Relaxed structures from a DFT study of Ge in place of Al at the 180° domain wall on (11-20) in wurtzite AlN

They can include metastable forms and reference structures, such as a clean host or a free molecule. Learned potentials proposed many of the starting structures, and made any amorphous part.

The defect with the wall at one place (Al119GeN120, charge +1), relaxed in r2SCAN+rVV10:
240
Lattice="9.9454 0 0 0 10.7515 0 -0.0003 2.6871 23.3518" pbc="T T T"
N 2.795 2.966 0.816
Al 4.711 2.978 0.82
N 7.768 2.966 0.817
Al 9.683 2.977 0.821
N 0.309 4.741 0.817
Al 2.224 4.729 0.82
N 5.282 4.741 0.816
Al 7.197 4.729 0.821
N 2.795 8.341 0.816
N 7.768 8.341 0.816
Al 4.711 8.353 0.82
Al 9.683 8.353 0.82
N 0.309 10.117 0.817
Al 2.224 10.105 0.82
N 5.282 10.117 0.816
Al 7.197 10.105 0.821
N 2.807 0.274 2.349
Al 4.698 0.272 2.341
N 7.78 0.274 2.349
Al 9.67 0.272 2.342
N 0.321 2.057 2.349
Al 2.212 2.059 2.341
N 5.294 2.058 2.349
Al 7.184 2.059 2.341
N 2.807 5.649 2.349
Al 4.698 5.648 2.341
N 7.78 5.649 2.349
Al 9.67 5.648 2.341
N 0.321 7.433 2.349
Al 2.212 7.435 2.341
N 5.294 7.433 2.349
Al 7.184 7.435 2.341
N 2.804 2.957 3.899
Al 4.702 2.958 3.895
N 7.777 2.957 3.9
Al 9.674 2.958 3.896
N 0.317 4.75 3.9
Al 2.215 4.749 3.896
N 5.29 4.75 3.899
Al 7.188 4.749 3.896
N 2.804 8.333 3.899
Al 4.702 8.334 3.896
N 7.777 8.333 3.899
Al 9.674 8.333 3.896
N 0.318 10.125 3.902
Al 2.216 10.124 3.895
N 5.29 10.126 3.899
Al 7.188 10.125 3.896
Al 2.216 2.063 5.444
Al 7.188 2.062 5.446
Al 4.702 5.645 5.445
Al 9.675 5.646 5.445
Al 2.217 7.437 5.445
Al 7.188 7.437 5.444
Al 4.702 11.021 5.444
Al 9.675 11.021 5.446
N 0.318 2.061 5.454
N 5.29 2.061 5.452
N 2.804 5.646 5.452
N 7.777 5.646 5.452
N 0.318 7.438 5.454
N 5.29 7.437 5.452
N 2.803 11.022 5.452
N 7.778 11.022 5.454
N 2.803 2.958 7.005
Al 4.701 2.96 6.993
N 7.777 2.957 7.007
Al 9.673 2.963 6.991
N 0.318 4.752 7.007
Al 2.216 4.75 6.995
N 5.29 4.75 7.004
Al 7.187 4.751 6.995
N 2.803 8.333 7.005
Al 4.701 8.332 6.995
N 7.776 8.333 7.005
Al 9.671 8.332 6.994
N 0.318 10.125 7.016
Al 2.217 10.123 6.99
N 5.289 10.126 7.004
Al 7.185 10.123 6.992
Al 2.214 2.064 8.55
Al 2.214 7.431 8.55
Al 4.701 11.026 8.546
Al 9.658 11.038 8.535
N 0.321 2.057 8.556
N 5.293 2.058 8.553
Al 7.18 2.062 8.55
N 2.806 5.648 8.555
Al 4.697 5.646 8.552
Al 9.67 5.65 8.553
N 7.781 5.65 8.555
N 0.322 7.442 8.559
N 5.293 7.433 8.554
Al 7.182 7.433 8.55
N 2.807 11.028 8.551
N 7.777 11.024 8.558
N 2.792 2.962 10.089
Al 4.711 2.979 10.071
N 7.77 2.966 10.089
Al 9.674 2.988 10.054
N 0.307 4.739 10.088
Al 2.226 4.731 10.078
N 5.28 4.74 10.085
Al 7.194 4.736 10.076
N 2.795 8.337 10.088
Al 4.714 8.345 10.077
N 7.767 8.344 10.086
Al 9.673 8.333 10.08
N 0.318 10.126 10.101
Al 2.265 10.095 10.056
N 5.265 10.119 10.088
Al 7.18 10.1 10.068
N 4.815 2.049 11.716
Al 7.83 2.046 11.715
N 9.78 2.035 11.718
Al 2.915 2.068 11.726
Al 0.41 5.663 11.72
N 2.323 5.653 11.717
Al 5.381 5.662 11.721
N 7.297 5.653 11.716
Al 2.902 7.412 11.722
N 4.813 7.428 11.716
Al 7.861 7.416 11.722
N 9.781 7.431 11.717
Ge 0.417 11.042 11.724
N 2.312 11.034 11.723
Al 5.39 11.04 11.72
N 7.303 11.025 11.707
N 2.311 2.958 13.248
N 7.289 2.96 13.245
N 4.799 4.744 13.248
N 9.77 4.741 13.242
Al 2.91 4.751 13.248
Al 7.877 4.75 13.245
Al 0.432 8.308 13.245
N 2.313 8.34 13.246
Al 5.395 8.329 13.246
N 7.288 8.339 13.248
N 4.803 10.124 13.243
Al 7.848 10.122 13.245
N 9.772 10.129 13.231
Al 0.429 2.973 13.27
Al 5.396 2.962 13.251
Al 2.926 10.11 13.271
Al 2.911 2.064 14.81
N 4.806 2.061 14.797
Al 7.875 2.063 14.806
N 9.776 2.061 14.796
Al 0.417 5.646 14.805
N 2.314 5.645 14.796
Al 5.392 5.645 14.805
N 7.29 5.644 14.796
Al 2.908 7.433 14.809
N 4.803 7.438 14.796
Al 7.874 7.435 14.807
N 9.774 7.444 14.793
Al 0.428 11.036 14.829
N 2.317 11.021 14.795
Al 5.393 11.024 14.809
N 7.293 11.019 14.794
N 2.315 2.957 16.348
N 7.289 2.957 16.348
N 4.802 4.749 16.349
N 9.774 4.75 16.347
N 2.316 8.333 16.348
N 7.289 8.333 16.349
N 4.803 10.125 16.347
N 9.774 10.123 16.342
Al 0.418 2.961 16.361
Al 5.391 2.959 16.358
Al 2.904 4.75 16.356
Al 7.875 4.75 16.356
Al 0.42 8.33 16.358
Al 5.391 8.331 16.356
Al 2.907 10.123 16.361
Al 7.874 10.123 16.357
Al 2.904 2.062 17.909
N 4.802 2.061 17.901
Al 7.876 2.061 17.909
N 9.774 2.06 17.9
Al 0.417 5.645 17.909
N 2.315 5.645 17.901
Al 5.39 5.645 17.908
N 7.288 5.645 17.901
Al 2.904 7.436 17.909
N 4.802 7.437 17.901
Al 7.875 7.436 17.909
N 9.774 7.437 17.9
Al 0.417 11.02 17.91
N 2.314 11.021 17.899
Al 5.391 11.021 17.909
N 7.289 11.021 17.9
Al 0.418 2.957 19.458
N 2.315 2.956 19.454
Al 5.39 2.958 19.457
N 7.288 2.956 19.454
Al 2.904 4.748 19.457
N 4.802 4.749 19.454
Al 7.876 4.748 19.457
N 9.774 4.749 19.453
Al 0.418 8.332 19.457
N 2.315 8.332 19.453
Al 5.39 8.333 19.457
N 7.288 8.332 19.454
Al 2.904 10.124 19.457
N 4.802 10.125 19.453
Al 7.876 10.123 19.457
N 9.774 10.124 19.452
Al 0.421 5.647 21.012
N 2.312 5.648 21.004
Al 5.394 5.647 21.012
N 7.285 5.648 21.004
Al 2.908 7.434 21.012
N 4.798 7.433 21.004
Al 7.88 7.434 21.012
N 9.771 7.432 21.004
Al 0.421 11.023 21.012
N 2.312 11.024 21.003
Al 5.394 11.023 21.012
N 7.285 11.024 21.004
Al 2.908 12.81 21.012
N 4.798 12.808 21.004
Al 7.88 12.81 21.012
N 9.771 12.808 21.004
Al 0.408 2.977 22.533
N 2.323 2.965 22.536
Al 5.381 2.977 22.533
N 7.296 2.965 22.537
Al 2.895 4.729 22.532
N 4.81 4.74 22.536
Al 7.867 4.729 22.533
N 9.783 4.74 22.537
N 2.323 8.341 22.536
N 7.296 8.341 22.537
Al 0.408 8.352 22.533
Al 5.381 8.352 22.533
Al 2.895 10.104 22.532
N 4.81 10.116 22.536
Al 7.867 10.104 22.533
N 9.783 10.116 22.536

The defect with the wall at one place (Al119GeN120, charge +1), relaxed in r2SCAN+rVV10:
240
Lattice="9.9454 0 0 0 10.7515 0 -0.0003 2.6871 23.3518" pbc="T T T"
N 2.804 2.966 0.819
Al 4.719 2.977 0.822
N 7.777 2.966 0.819
Al 9.692 2.977 0.822
N 0.317 4.741 0.819
Al 2.232 4.729 0.822
N 5.29 4.741 0.819
Al 7.205 4.729 0.822
N 2.803 8.341 0.818
N 7.777 8.341 0.819
Al 4.719 8.353 0.822
Al 9.692 8.353 0.822
N 0.317 10.117 0.819
Al 2.232 10.105 0.822
N 5.29 10.117 0.819
Al 7.205 10.105 0.823
Al 4.706 0.272 2.343
Al 9.679 0.272 2.343
Al 2.22 2.059 2.343
Al 7.192 2.059 2.343
Al 4.706 5.648 2.343
Al 9.679 5.647 2.343
Al 2.22 7.434 2.343
Al 7.192 7.434 2.343
N 2.815 0.273 2.351
N 7.788 0.273 2.352
N 0.329 2.057 2.351
N 5.302 2.057 2.351
N 2.815 5.649 2.351
N 7.788 5.649 2.351
N 0.329 7.433 2.351
N 5.302 7.433 2.351
N 2.812 2.957 3.901
Al 4.71 2.958 3.898
N 7.785 2.957 3.902
Al 9.682 2.958 3.897
N 0.326 4.749 3.902
Al 2.223 4.749 3.898
N 5.298 4.75 3.901
Al 7.196 4.749 3.898
N 2.812 8.332 3.901
Al 4.71 8.333 3.898
N 7.785 8.333 3.901
Al 9.682 8.333 3.898
N 0.326 10.125 3.903
Al 2.224 10.124 3.898
N 5.298 10.126 3.902
Al 7.196 10.124 3.898
Al 2.224 2.062 5.446
Al 7.196 2.062 5.446
Al 4.71 5.645 5.447
Al 9.683 5.645 5.446
Al 2.224 7.436 5.446
Al 7.196 7.436 5.446
Al 4.71 11.021 5.446
Al 9.683 11.021 5.445
N 0.326 2.06 5.455
N 5.298 2.061 5.454
N 2.812 5.645 5.454
N 7.785 5.645 5.455
N 0.326 7.437 5.455
N 5.299 7.437 5.454
N 2.811 11.021 5.455
N 7.786 11.021 5.456
N 2.811 2.957 7.007
Al 4.709 2.959 6.997
N 7.785 2.957 7.007
Al 9.682 2.961 6.994
N 5.298 4.749 7.006
N 0.326 4.751 7.008
Al 2.225 4.75 6.999
Al 7.196 4.75 6.999
N 2.812 8.333 7.006
Al 4.71 8.331 6.999
N 7.784 8.334 7.007
Al 9.68 8.33 6.997
N 0.326 10.123 7.013
Al 2.227 10.123 6.997
N 5.297 10.125 7.008
Al 7.193 10.123 6.994
Al 2.225 2.063 8.549
Al 7.188 2.064 8.545
Al 4.708 5.645 8.55
Al 9.683 5.646 8.55
Al 2.226 7.435 8.548
Al 7.192 7.433 8.546
Al 4.707 11.024 8.546
Al 9.672 11.036 8.526
N 0.324 2.061 8.56
N 5.294 2.062 8.558
N 2.81 5.644 8.559
N 7.786 5.645 8.559
N 0.326 7.444 8.562
N 5.297 7.438 8.559
N 2.807 11.02 8.561
N 7.783 11.021 8.561
N 2.811 2.96 10.11
Al 4.704 2.962 10.104
N 7.789 2.958 10.107
Al 9.671 2.973 10.085
N 0.33 4.741 10.113
N 5.301 4.743 10.107
Al 2.223 4.75 10.11
Al 7.19 4.752 10.107
N 2.812 8.339 10.107
Al 4.705 8.329 10.109
N 7.787 8.34 10.11
Al 9.668 8.308 10.11
N 0.328 10.129 10.124
Al 2.252 10.122 10.11
N 5.297 10.124 10.112
Al 7.174 10.111 10.084
N 0.319 2.035 11.637
Al 2.27 2.046 11.64
N 5.285 2.049 11.639
Al 7.185 2.068 11.629
N 2.803 5.653 11.639
Al 4.718 5.662 11.633
N 7.777 5.653 11.637
Al 9.69 5.663 11.635
N 0.319 7.431 11.638
Al 2.24 7.416 11.633
N 5.286 7.428 11.639
Al 7.198 7.412 11.633
N 2.797 11.025 11.647
Al 4.71 11.039 11.635
N 7.788 11.034 11.632
Ge 9.683 11.042 11.63
Al 0.426 2.988 13.301
N 2.329 2.966 13.266
Al 5.389 2.979 13.284
N 7.308 2.962 13.266
Al 2.906 4.735 13.279
N 4.819 4.74 13.269
Al 7.874 4.731 13.277
N 9.792 4.739 13.267
Al 0.427 8.333 13.275
N 2.332 8.345 13.269
Al 5.386 8.345 13.278
N 7.305 8.338 13.267
Al 2.92 10.1 13.287
N 4.834 10.119 13.266
Al 7.834 10.095 13.298
N 9.781 10.126 13.254
Al 2.92 2.062 14.805
N 4.807 2.058 14.801
Al 7.886 2.064 14.805
N 9.779 2.057 14.799
Al 0.43 5.65 14.803
N 2.319 5.65 14.8
Al 5.402 5.646 14.803
N 7.294 5.648 14.8
Al 2.918 7.433 14.805
N 4.807 7.433 14.801
Al 7.886 7.432 14.805
N 9.778 7.442 14.796
Al 0.442 11.038 14.82
N 2.323 11.024 14.797
Al 5.399 11.026 14.809
N 7.293 11.028 14.804
N 2.323 2.957 16.348
N 7.297 2.957 16.35
N 9.782 4.752 16.348
N 2.324 8.333 16.349
N 7.297 8.333 16.349
N 9.782 10.125 16.339
Al 0.426 2.963 16.364
Al 5.398 2.96 16.362
Al 2.913 4.75 16.36
N 4.81 4.75 16.35
Al 7.884 4.75 16.36
Al 0.428 8.332 16.361
Al 5.399 8.332 16.36
Al 2.915 10.122 16.363
N 4.811 10.125 16.35
Al 7.883 10.123 16.364
Al 2.911 2.062 17.909
N 4.809 2.061 17.903
Al 7.883 2.062 17.91
N 9.782 2.06 17.901
Al 0.425 5.646 17.91
N 2.322 5.645 17.903
Al 5.397 5.645 17.91
N 7.296 5.646 17.903
Al 2.912 7.437 17.91
N 4.809 7.437 17.903
Al 7.883 7.437 17.91
N 9.781 7.438 17.901
Al 0.425 11.021 17.909
N 2.322 11.021 17.901
Al 5.398 11.021 17.911
N 7.296 11.022 17.903
Al 0.426 2.958 19.459
N 2.323 2.956 19.455
Al 5.398 2.958 19.459
N 7.296 2.957 19.456
Al 2.912 4.748 19.459
N 4.809 4.749 19.456
Al 7.884 4.749 19.459
N 9.782 4.749 19.455
Al 0.426 8.333 19.459
N 2.323 8.332 19.456
Al 5.398 8.333 19.459
N 7.296 8.333 19.456
Al 2.912 10.124 19.459
N 4.809 10.125 19.456
Al 7.884 10.124 19.46
N 9.782 10.125 19.453
Al 0.429 5.647 21.014
N 2.32 5.648 21.006
Al 5.402 5.647 21.014
N 7.293 5.649 21.006
Al 2.916 7.434 21.014
N 4.806 7.433 21.006
Al 7.888 7.434 21.014
N 9.779 7.433 21.005
Al 0.429 11.023 21.013
N 2.32 11.024 21.005
Al 5.402 11.023 21.014
N 7.293 11.024 21.006
Al 2.916 12.81 21.014
N 4.806 12.809 21.006
Al 7.888 12.81 21.014
N 9.779 12.808 21.006
Al 0.416 2.977 22.535
N 2.332 2.965 22.538
Al 5.389 2.977 22.535
N 7.305 2.965 22.539
Al 2.903 4.729 22.534
N 4.818 4.74 22.538
Al 7.875 4.729 22.535
N 9.791 4.74 22.538
N 2.332 8.341 22.538
N 7.304 8.341 22.538
Al 0.417 8.352 22.534
Al 5.389 8.352 22.535
Al 2.903 10.104 22.534
N 4.818 10.116 22.538
Al 7.875 10.104 22.535
N 9.791 10.116 22.537

The defect with the wall at one place (Al119GeN120, charge +1), relaxed in r2SCAN+rVV10:
240
Lattice="9.9454 0 0 0 10.7515 0 -0.0003 2.6871 23.3518" pbc="T T T"
N 2.803 2.966 0.819
Al 4.718 2.978 0.823
N 7.776 2.966 0.819
Al 9.691 2.977 0.823
N 0.317 4.741 0.819
Al 2.232 4.729 0.823
N 5.29 4.741 0.819
Al 7.205 4.729 0.823
N 2.803 8.341 0.819
N 7.776 8.341 0.819
Al 4.718 8.353 0.823
Al 9.691 8.353 0.823
N 0.317 10.117 0.82
Al 2.232 10.105 0.823
N 5.29 10.117 0.819
Al 7.205 10.105 0.823
Al 4.705 0.272 2.343
Al 9.678 0.272 2.344
Al 2.219 2.059 2.343
Al 7.192 2.059 2.343
Al 4.705 5.648 2.343
Al 9.678 5.648 2.343
Al 2.219 7.434 2.343
Al 7.191 7.434 2.343
N 2.815 0.273 2.352
N 7.787 0.273 2.352
N 0.328 2.057 2.352
N 5.301 2.058 2.351
N 2.815 5.649 2.351
N 7.787 5.649 2.352
N 0.328 7.433 2.352
N 5.301 7.434 2.351
N 2.811 2.957 3.902
Al 4.708 2.958 3.898
N 7.784 2.957 3.902
Al 9.681 2.958 3.898
N 0.324 4.75 3.902
Al 2.222 4.749 3.898
Al 7.195 4.749 3.898
N 5.297 4.75 3.901
N 2.811 8.333 3.901
Al 4.708 8.334 3.898
N 7.784 8.333 3.902
Al 9.681 8.333 3.898
N 0.325 10.125 3.904
Al 2.223 10.124 3.898
N 5.297 10.126 3.902
Al 7.195 10.124 3.898
Al 2.223 2.062 5.447
Al 7.194 2.062 5.447
Al 4.709 5.646 5.447
Al 9.681 5.646 5.447
Al 2.223 7.437 5.446
Al 7.194 7.437 5.446
Al 4.708 11.022 5.447
Al 9.682 11.021 5.446
N 0.324 2.061 5.456
N 5.297 2.061 5.455
N 2.811 5.646 5.454
N 7.784 5.646 5.455
N 0.325 7.438 5.456
N 5.297 7.438 5.455
N 2.81 11.021 5.455
N 7.784 11.021 5.456
N 2.809 2.958 7.007
Al 4.707 2.96 6.997
N 7.783 2.957 7.008
Al 9.68 2.962 6.994
N 0.324 4.751 7.008
Al 2.223 4.751 6.999
N 5.296 4.75 7.007
Al 7.194 4.751 6.999
N 2.81 8.334 7.006
Al 4.708 8.332 6.999
N 7.782 8.334 7.008
Al 9.678 8.331 6.997
N 0.324 10.124 7.014
Al 2.224 10.123 6.997
N 5.295 10.126 7.008
Al 7.191 10.123 6.994
Al 2.223 2.065 8.55
Al 7.186 2.065 8.549
Al 2.225 7.437 8.55
Al 7.191 7.434 8.549
Al 4.706 11.024 8.548
Al 9.67 11.036 8.53
N 0.322 2.062 8.559
N 5.292 2.062 8.558
N 2.808 5.646 8.559
Al 4.707 5.644 8.552
N 7.784 5.646 8.559
Al 9.681 5.646 8.551
N 0.324 7.444 8.562
N 5.295 7.438 8.56
N 2.805 11.021 8.56
N 7.781 11.022 8.561
N 2.805 2.956 10.111
Al 4.705 2.961 10.101
N 7.781 2.954 10.111
Al 9.669 2.972 10.081
N 0.324 4.746 10.114
N 5.294 4.749 10.11
Al 2.224 4.753 10.105
Al 7.19 4.754 10.104
N 2.805 8.335 10.111
Al 4.706 8.328 10.105
N 7.781 8.335 10.111
Al 9.669 8.309 10.105
N 0.319 10.137 10.126
Al 2.251 10.124 10.103
N 5.292 10.128 10.114
Al 7.175 10.111 10.08
N 0.324 2.039 11.659
Al 2.248 2.063 11.663
N 5.297 2.054 11.659
Al 7.174 2.088 11.664
N 2.813 5.65 11.659
Al 4.704 5.646 11.664
N 7.786 5.649 11.659
Al 9.675 5.645 11.663
N 0.328 7.435 11.656
Al 2.221 7.433 11.664
N 5.297 7.434 11.66
Al 7.185 7.431 11.664
N 2.81 11.025 11.659
Al 4.7 11.024 11.664
N 7.795 11.025 11.66
Ge 9.668 11.024 11.661
N 2.798 2.963 13.191
Al 4.717 2.979 13.193
N 7.778 2.964 13.189
Al 9.683 2.992 13.21
N 0.321 4.739 13.184
Al 2.238 4.733 13.189
N 5.289 4.74 13.19
Al 7.202 4.734 13.189
N 2.796 8.342 13.193
Al 4.715 8.347 13.189
N 7.782 8.343 13.186
Al 9.688 8.33 13.185
N 0.317 10.128 13.169
Al 2.267 10.108 13.194
N 5.285 10.118 13.187
Al 7.186 10.088 13.21
Al 2.905 2.043 14.836
Al 7.87 2.042 14.836
N 4.818 2.053 14.821
N 9.79 2.054 14.82
Al 0.422 5.665 14.832
N 2.334 5.652 14.82
Al 5.391 5.665 14.833
N 7.308 5.654 14.819
Al 2.906 7.414 14.836
N 4.82 7.43 14.819
Al 7.877 7.416 14.835
N 9.798 7.434 14.817
N 2.328 11.025 14.819
Al 5.389 11.044 14.837
N 7.307 11.027 14.818
Al 0.424 11.056 14.851
N 9.782 10.12 16.346
Al 0.431 2.964 16.36
N 2.32 2.959 16.353
Al 5.402 2.961 16.357
N 7.293 2.961 16.352
Al 2.918 4.747 16.356
N 4.808 4.746 16.353
Al 7.889 4.748 16.355
N 9.78 4.747 16.35
Al 0.434 8.334 16.358
N 2.322 8.336 16.354
Al 5.403 8.334 16.355
N 7.295 8.337 16.352
Al 2.919 10.119 16.36
N 4.808 10.121 16.352
Al 7.889 10.121 16.357
Al 2.914 2.061 17.913
N 4.811 2.061 17.902
Al 7.885 2.061 17.913
N 9.783 2.061 17.901
Al 0.427 5.645 17.912
N 2.325 5.644 17.902
Al 5.4 5.645 17.912
N 7.298 5.644 17.902
Al 2.914 7.435 17.913
N 4.812 7.437 17.902
Al 7.885 7.436 17.912
N 9.783 7.437 17.901
Al 0.427 11.021 17.914
N 2.324 11.02 17.901
Al 5.4 11.021 17.913
N 7.298 11.02 17.901
Al 0.426 2.957 19.459
N 2.324 2.956 19.456
Al 5.399 2.957 19.459
N 7.297 2.956 19.456
Al 2.913 4.748 19.459
N 4.811 4.749 19.456
Al 7.885 4.748 19.459
N 9.783 4.749 19.455
Al 0.427 8.332 19.459
N 2.324 8.332 19.456
Al 5.399 8.333 19.459
N 7.297 8.332 19.456
Al 2.913 10.124 19.459
N 4.811 10.125 19.456
Al 7.885 10.124 19.459
N 9.783 10.124 19.455
Al 0.43 5.647 21.014
N 2.32 5.648 21.006
Al 5.403 5.647 21.014
N 7.293 5.648 21.006
Al 2.916 7.434 21.015
N 4.807 7.433 21.006
Al 7.889 7.434 21.015
N 9.779 7.433 21.006
Al 0.43 11.023 21.014
N 2.32 11.024 21.006
Al 5.403 11.023 21.015
N 7.293 11.024 21.006
Al 2.916 12.81 21.015
N 4.807 12.808 21.006
Al 7.889 12.81 21.015
N 9.779 12.808 21.006
Al 0.417 2.977 22.535
N 2.332 2.965 22.539
Al 5.389 2.977 22.535
N 7.305 2.965 22.539
Al 2.903 4.728 22.535
N 4.818 4.74 22.539
Al 7.876 4.729 22.535
N 9.791 4.74 22.539
N 2.332 8.341 22.539
N 7.305 8.341 22.539
Al 0.417 8.352 22.535
Al 5.389 8.352 22.535
Al 2.903 10.104 22.535
N 4.818 10.116 22.539
Al 7.876 10.104 22.535
N 9.791 10.116 22.538

The defect with the wall at one place (Al119GeN120, charge +1), relaxed in r2SCAN+rVV10:
240
Lattice="9.9454 0 0 0 10.7515 0 -0.0003 2.6871 23.3518" pbc="T T T"
N 2.804 2.965 0.819
Al 4.719 2.978 0.823
N 7.777 2.965 0.819
Al 9.692 2.977 0.823
N 0.318 4.741 0.819
Al 2.233 4.729 0.823
N 5.29 4.741 0.819
Al 7.206 4.729 0.823
N 2.804 8.341 0.819
N 7.777 8.341 0.819
Al 4.719 8.353 0.823
Al 9.692 8.353 0.823
N 0.318 10.117 0.82
Al 2.233 10.105 0.823
N 5.291 10.117 0.819
Al 7.206 10.105 0.823
Al 4.706 0.272 2.343
Al 9.678 0.272 2.344
Al 2.219 2.059 2.343
Al 7.192 2.059 2.343
Al 4.705 5.648 2.343
Al 9.678 5.648 2.343
Al 2.219 7.434 2.343
Al 7.192 7.434 2.343
N 2.815 0.273 2.352
N 7.788 0.273 2.352
N 0.329 2.057 2.352
N 5.301 2.058 2.352
N 2.815 5.649 2.351
N 7.788 5.649 2.352
N 0.329 7.433 2.352
N 5.301 7.434 2.351
N 2.81 2.957 3.902
Al 4.708 2.958 3.898
N 7.783 2.957 3.902
Al 9.681 2.958 3.898
N 0.324 4.75 3.902
Al 2.222 4.749 3.898
Al 7.194 4.749 3.898
N 5.297 4.75 3.902
N 2.81 8.333 3.901
Al 4.708 8.334 3.898
N 7.783 8.333 3.902
Al 9.681 8.333 3.898
N 0.324 10.125 3.904
Al 2.222 10.124 3.898
N 5.297 10.126 3.902
Al 7.194 10.124 3.898
Al 2.222 2.062 5.447
Al 7.194 2.062 5.447
Al 4.708 5.645 5.447
Al 9.68 5.646 5.447
Al 2.222 7.437 5.446
Al 7.194 7.437 5.446
Al 4.707 11.022 5.447
Al 9.681 11.021 5.446
N 0.323 2.061 5.456
N 5.296 2.061 5.455
N 2.81 5.646 5.454
N 7.783 5.646 5.455
N 0.324 7.438 5.456
N 5.296 7.438 5.455
N 2.809 11.021 5.455
N 7.783 11.021 5.456
N 2.807 2.958 7.007
Al 4.705 2.96 6.997
N 7.782 2.957 7.008
Al 9.678 2.962 6.994
N 5.295 4.75 7.007
N 0.323 4.751 7.008
Al 2.221 4.751 6.999
Al 7.192 4.751 6.999
N 2.808 8.333 7.006
Al 4.706 8.332 6.999
N 7.781 8.334 7.008
Al 9.677 8.331 6.997
N 0.323 10.124 7.015
Al 2.223 10.123 6.997
N 5.294 10.126 7.008
Al 7.19 10.123 6.995
Al 2.221 2.064 8.549
Al 7.184 2.065 8.548
Al 2.222 7.436 8.549
Al 7.189 7.434 8.548
Al 4.704 11.024 8.548
Al 9.668 11.036 8.53
N 0.32 2.062 8.559
N 5.29 2.062 8.558
N 2.806 5.646 8.559
Al 4.705 5.645 8.551
N 7.782 5.646 8.559
Al 9.679 5.646 8.551
N 0.322 7.444 8.562
N 5.293 7.438 8.56
N 2.803 11.021 8.56
N 7.779 11.022 8.561
N 2.803 2.957 10.111
Al 4.704 2.96 10.102
N 7.779 2.956 10.111
Al 9.668 2.97 10.083
N 0.321 4.745 10.114
N 5.292 4.748 10.11
Al 2.222 4.753 10.106
Al 7.188 4.755 10.105
N 2.803 8.336 10.11
Al 4.704 8.328 10.106
N 7.779 8.336 10.111
Al 9.668 8.308 10.108
N 0.318 10.136 10.127
Al 2.25 10.125 10.104
N 5.29 10.128 10.113
Al 7.174 10.112 10.082
N 0.318 2.044 11.661
Al 2.249 2.064 11.659
N 5.291 2.058 11.661
Al 7.174 2.09 11.659
N 2.806 5.646 11.661
Al 4.704 5.644 11.659
N 7.779 5.645 11.661
Al 9.675 5.643 11.659
N 0.32 7.439 11.661
Al 2.221 7.434 11.659
N 5.29 7.438 11.661
Al 7.184 7.433 11.659
N 2.803 11.021 11.661
Al 4.701 11.022 11.659
N 7.789 11.021 11.661
Ge 9.668 11.023 11.658
N 2.809 2.96 13.208
Al 4.702 2.963 13.223
N 7.784 2.959 13.209
Al 9.666 2.974 13.243
N 0.327 4.742 13.205
N 5.298 4.745 13.21
Al 2.22 4.75 13.218
Al 7.187 4.752 13.219
N 2.809 8.339 13.209
Al 4.702 8.33 13.218
N 7.784 8.339 13.208
Al 9.666 8.311 13.216
N 0.322 10.132 13.191
Al 2.246 10.122 13.219
N 5.296 10.124 13.207
Al 7.173 10.109 13.244
Al 2.237 2.044 14.745
Al 7.197 2.043 14.745
N 0.32 2.055 14.739
N 5.285 2.053 14.742
N 2.801 5.652 14.741
Al 4.717 5.665 14.743
N 7.78 5.654 14.739
Al 9.694 5.667 14.743
N 0.32 7.437 14.737
Al 2.237 7.416 14.745
N 5.289 7.43 14.74
Al 7.202 7.413 14.745
N 2.796 11.026 14.742
Al 4.715 11.043 14.746
N 7.78 11.031 14.738
Al 9.685 11.057 14.763
Al 0.423 2.981 16.389
N 2.336 2.964 16.372
Al 5.391 2.979 16.387
N 7.308 2.965 16.37
Al 2.906 4.73 16.386
N 4.821 4.742 16.372
Al 7.879 4.729 16.384
N 9.796 4.743 16.37
N 2.335 8.339 16.373
N 7.307 8.34 16.37
Al 0.422 8.351 16.387
Al 5.39 8.352 16.385
Al 2.906 10.102 16.389
N 4.821 10.118 16.371
Al 7.877 10.101 16.387
N 9.796 10.116 16.367
Al 7.891 2.06 17.906
Al 0.433 5.647 17.908
N 2.323 5.648 17.905
Al 5.405 5.647 17.907
N 7.296 5.648 17.904
Al 2.92 7.433 17.909
N 4.81 7.433 17.905
Al 7.891 7.434 17.907
N 9.782 7.433 17.904
Al 0.434 11.024 17.908
N 2.323 11.024 17.905
Al 5.405 11.023 17.907
N 7.297 11.024 17.903
Al 2.92 12.81 17.908
N 4.81 12.808 17.905
N 9.782 12.808 17.903
Al 0.429 2.958 19.461
N 2.327 2.955 19.455
Al 5.402 2.958 19.461
N 7.3 2.955 19.454
Al 2.916 4.747 19.461
N 4.814 4.75 19.455
Al 7.888 4.748 19.46
N 9.786 4.75 19.455
Al 0.43 8.333 19.461
N 2.327 8.331 19.456
Al 5.402 8.334 19.461
N 7.3 8.332 19.455
Al 2.916 10.123 19.462
N 4.814 10.126 19.455
Al 7.888 10.123 19.461
N 9.786 10.126 19.453
Al 0.431 5.646 21.014
N 2.322 5.648 21.006
Al 5.404 5.647 21.014
N 7.295 5.648 21.006
Al 2.918 7.434 21.014
N 4.809 7.433 21.006
Al 7.891 7.434 21.014
N 9.781 7.433 21.006
Al 0.432 11.023 21.014
N 2.322 11.024 21.006
Al 5.404 11.023 21.014
N 7.295 11.024 21.006
Al 2.918 12.81 21.014
N 4.809 12.808 21.006
Al 7.891 12.81 21.014
N 9.781 12.808 21.006
Al 0.418 2.977 22.535
N 2.333 2.965 22.539
Al 5.391 2.977 22.535
N 7.306 2.965 22.539
Al 2.904 4.728 22.535
N 4.82 4.74 22.539
Al 7.877 4.728 22.535
N 9.792 4.74 22.539
N 2.333 8.34 22.539
N 7.306 8.34 22.539
Al 0.418 8.352 22.535
Al 5.391 8.353 22.535
Al 2.904 10.104 22.535
N 4.82 10.116 22.539
Al 7.877 10.104 22.535
N 9.792 10.116 22.538
